Relaxed structures: P6/mmm NdGa2(10-11) on Pmn21 Cu2CdGeS4(010)

4 cells of NdGa2(10-11) on 2 of Cu2CdGeS4(010), with [2-1-1-3] along [001]; the film is strained by +4.2% and −3.3% in the plane and +0.0% along its normal. The learned potential PET-MAD placed the film on the substrate, for up to three pairs of terminations. DFT then relaxed up to 6 Å on each side of the interface, with the rest of the substrate held and the rest of the film rigid, and the same atoms of each slab alone.

The interface (16 Cd, 32 Cu, 40 Ga, 16 Ge, 20 Nd and 64 S atoms), relaxed in r2SCAN+rVV10:
188
Lattice="6.2783 0 0 0 15.3301 0 0 0 51.2" pbc="T T F"
S 0.836 1.771 6.558
S 0.841 5.896 6.56
S 0.836 9.436 6.558
S 0.841 13.561 6.56
Cu 2.91 1.886 7.305
Cu 2.912 5.775 7.309
Cu 2.91 9.551 7.305
Cu 2.912 13.44 7.309
S 4.072 7.663 7.418
S 4.072 15.328 7.418
Ge 0.054 0 7.646
Ge 0.054 7.665 7.646
Cd 0.108 3.834 7.822
Cd 0.108 11.499 7.822
S 3.81 3.831 7.914
S 3.81 11.496 7.914
S 0.63 0.004 9.845
Cd 3.18 -0.001 9.849
S 0.63 7.669 9.845
Cd 3.18 7.664 9.849
Ge 3.174 3.832 10.07
Ge 3.174 11.497 10.07
S 0.943 3.834 10.232
S 0.943 11.499 10.232
Cu 0.029 1.886 10.98
Cu 0.028 5.787 10.978
Cu 0.029 9.55 10.98
Cu 0.028 13.452 10.978
S 4.032 2.065 11.118
S 4.032 5.601 11.118
S 4.032 9.73 11.118
S 4.032 13.265 11.118
S 0.893 1.768 13.112
S 0.893 5.897 13.112
S 0.893 9.433 13.112
S 0.893 13.562 13.112
Cu 3.161 1.925 13.25
Cu 3.161 5.74 13.25
Cu 3.161 9.59 13.25
Cu 3.161 13.405 13.25
S 4.102 0 14.03
S 4.102 7.665 14.03
Ge 0.063 0 14.206
Ge 0.063 7.665 14.206
Cd 0.047 3.833 14.345
Cd 0.047 11.498 14.345
S 3.785 3.833 14.365
S 3.785 11.498 14.365
S 0.645 0 16.373
Cd 3.186 0 16.393
S 0.645 7.665 16.373
Cd 3.186 7.665 16.393
Ge 3.202 3.833 16.532
Ge 3.202 11.498 16.532
S 0.962 3.833 16.708
S 0.962 11.498 16.708
Cu 0.022 1.908 17.489
Cu 0.022 5.757 17.489
Cu 0.022 9.573 17.489
Cu 0.022 13.422 17.489
S 4.032 2.065 17.627
S 4.032 5.601 17.627
S 4.032 9.73 17.627
S 4.032 13.265 17.627
S 0.893 1.768 19.621
S 0.893 5.897 19.621
S 0.893 9.433 19.621
S 0.893 13.562 19.621
Cu 3.161 1.925 19.759
Cu 3.161 5.74 19.759
Cu 3.161 9.59 19.759
Cu 3.161 13.405 19.759
S 4.102 0 20.539
S 4.102 7.665 20.539
Ge 0.063 0 20.715
Ge 0.063 7.665 20.715
Cd 0.047 3.833 20.854
S 3.785 3.833 20.874
Cd 0.047 11.498 20.854
S 3.785 11.498 20.874
S 0.645 0 22.882
Cd 3.186 0 22.902
S 0.645 7.665 22.882
Cd 3.186 7.665 22.902
Ge 3.202 3.833 23.041
Ge 3.202 11.498 23.041
S 0.962 3.833 23.217
S 0.962 11.498 23.217
Cu 0.022 1.908 23.998
Cu 0.022 5.757 23.998
Cu 0.022 9.573 23.998
Cu 0.022 13.422 23.998
S 4.032 2.065 24.136
S 4.032 5.601 24.136
S 4.032 9.73 24.136
S 4.032 13.265 24.136
S 0.887 9.445 26.09
S 0.848 13.617 26.143
S 0.834 1.787 26.154
Cu 3.09 1.91 26.229
S 0.887 5.94 26.154
Cu 3.11 13.486 26.219
Cu 3.177 5.8 26.289
Cu 3.168 9.477 26.262
S 4.047 0.033 27.078
S 3.776 11.525 27.186
Ge 0.022 0.037 27.301
S 3.744 3.807 27.289
Ge 0.054 7.715 27.253
S 4.072 7.66 27.295
Cd 0.036 11.502 27.267
Cd 6.243 3.909 27.374
S 0.79 7.82 29.329
Ge 3.21 11.568 29.315
Cd 3.049 0.133 29.363
Ge 3.303 4.144 29.534
S 0.561 15.165 29.521
S 1.077 3.327 29.57
S 0.976 11.565 29.654
Cd 3.274 7.41 29.797
Cu 0.16 9.61 30.504
S 4.039 9.928 30.57
S 3.936 13.312 30.558
S 4.12 1.941 30.914
Cu 6.186 13.224 30.869
Cu 0.271 1.656 31.029
S 5.598 5.671 31.231
Cu 1.475 4.756 31.346
Ga 3.699 6.547 32.303
Ga 2.285 2.589 32.522
Ga 5.795 10.164 32.707
Nd 2.417 11.342 32.66
Nd 0.747 7.436 32.846
Ga 1.136 14.007 32.768
Nd 4.013 15.15 32.927
Nd 5.345 3.668 33.061
Ga 0.764 0.944 33.425
Ga 5.685 12.471 33.51
Ga 2.486 4.775 33.586
Ga 4.15 8.554 33.67
Ga 2.269 9.203 35.102
Ga 0.748 5.324 35.239
Ga 3.923 12.964 35.183
Ga 5.534 1.474 35.298
Nd 2.379 2.565 35.775
Nd 3.896 6.405 35.771
Nd 5.505 10.274 35.797
Nd 0.837 14.103 35.809
Ga 0.894 7.511 36.235
Ga 4.017 15.143 36.22
Ga 5.599 3.671 36.278
Ga 2.489 11.315 36.257
Ga 2.469 0.358 38.055
Ga 4.038 4.19 38.055
Ga 5.608 8.023 38.055
Ga 0.899 11.855 38.055
Nd 5.614 1.46 38.526
Nd 0.905 5.293 38.526
Nd 2.475 9.125 38.526
Nd 4.044 12.958 38.526
Ga 2.482 2.565 39.001
Ga 4.051 6.397 39.001
Ga 5.621 10.23 39.001
Ga 0.912 14.062 39.001
Ga 0.955 3.099 40.891
Ga 2.525 6.932 40.891
Ga 4.094 10.764 40.891
Ga 5.664 14.597 40.891
Nd 2.587 0.323 41.307
Nd 4.156 4.156 41.307
Nd 5.726 7.988 41.307
Nd 1.017 11.821 41.307
Ga 5.822 1.423 42.005
Ga 1.113 5.255 42.005
Ga 2.682 9.088 42.005
Ga 4.252 12.92 42.005
Ga 4.051 1.974 43.739
Ga 5.62 5.806 43.739
Ga 0.911 9.639 43.739
Ga 2.481 13.471 43.739
Nd 0.985 3.122 44.265
Nd 2.555 6.955 44.265
Nd 4.124 10.787 44.265
Nd 5.694 14.62 44.265
Ga 2.297 0.425 44.55
Ga 3.867 4.257 44.55
Ga 5.437 8.09 44.55
Ga 0.728 11.922 44.55

The strained slab of P6/mmm NdGa2(10-11) alone (40 Ga and 20 Nd atoms), relaxed in r2SCAN+rVV10:
60
Lattice="6.2783 0 0 0 15.3301 0 0 0 25.6" pbc="T T F"
Ga 2.64 2.536 6.891
Ga 4.21 6.369 6.891
Ga 5.779 10.201 6.891
Ga 1.071 14.034 6.891
Nd 5.498 3.685 7.245
Nd 0.789 7.518 7.245
Nd 2.359 11.35 7.245
Nd 3.929 15.183 7.245
Ga 0.852 1 7.658
Ga 2.422 4.832 7.658
Ga 3.991 8.665 7.658
Ga 5.56 12.497 7.657
Ga 5.497 1.514 9.485
Ga 0.788 5.346 9.485
Ga 2.358 9.179 9.485
Ga 3.927 13.011 9.485
Nd 2.367 2.617 10.055
Nd 3.936 6.449 10.055
Nd 5.506 10.282 10.055
Nd 0.797 14.114 10.055
Ga 5.577 3.703 10.498
Ga 0.869 7.536 10.498
Ga 2.438 11.368 10.498
Ga 4.008 15.201 10.498
Ga 2.467 0.381 12.326
Ga 4.037 4.214 12.326
Ga 5.606 8.046 12.326
Ga 0.898 11.879 12.326
Nd 5.612 1.484 12.797
Nd 0.904 5.316 12.797
Nd 2.473 9.149 12.797
Nd 4.043 12.981 12.797
Ga 2.481 2.589 13.272
Ga 4.05 6.421 13.272
Ga 5.62 10.254 13.272
Ga 0.911 14.086 13.272
Ga 0.954 3.123 15.162
Ga 2.523 6.956 15.162
Ga 4.093 10.788 15.162
Ga 5.663 14.621 15.162
Nd 2.585 0.347 15.578
Nd 4.155 4.179 15.578
Nd 5.724 8.012 15.578
Nd 1.016 11.844 15.578
Ga 5.82 1.447 16.276
Ga 1.111 5.279 16.276
Ga 2.681 9.112 16.276
Ga 4.25 12.944 16.276
Ga 4.049 1.997 18.01
Ga 5.619 5.83 18.01
Ga 0.91 9.662 18.01
Ga 2.479 13.495 18.01
Nd 0.984 3.146 18.536
Nd 2.553 6.979 18.536
Nd 4.123 10.811 18.536
Nd 5.692 14.644 18.536
Ga 2.296 0.449 18.821
Ga 3.866 4.281 18.821
Ga 5.435 8.114 18.821
Ga 0.727 11.946 18.821
